Relaxed surfaces of CdO (Fm-3m)

Miller indices refer to the conventional cell with roughly a = 4.7 Å. A slab's termination, or an adsorbate's site, needn't be the most stable one. Unless it was free, the lattice is the bulk crystal's, which may come from another functional.

A (100) slab (7 Cd and 7 O atoms), relaxed in r2SCAN+rVV10:
14
Lattice="3.3145 0 0 0 3.3145 0 0 0 28.4421" pbc="T T F"
Cd 0 0 7.202
O 1.657 1.657 7.183
O 0 0 9.534
Cd 1.657 1.657 9.531
Cd 0 0 11.877
O 1.657 1.657 11.876
O 0 0 14.221
Cd 1.657 1.657 14.221
Cd 0 0 16.565
O 1.657 1.657 16.566
O 0 0 18.908
Cd 1.657 1.657 18.911
Cd 0 0 21.24
O 1.657 1.657 21.259
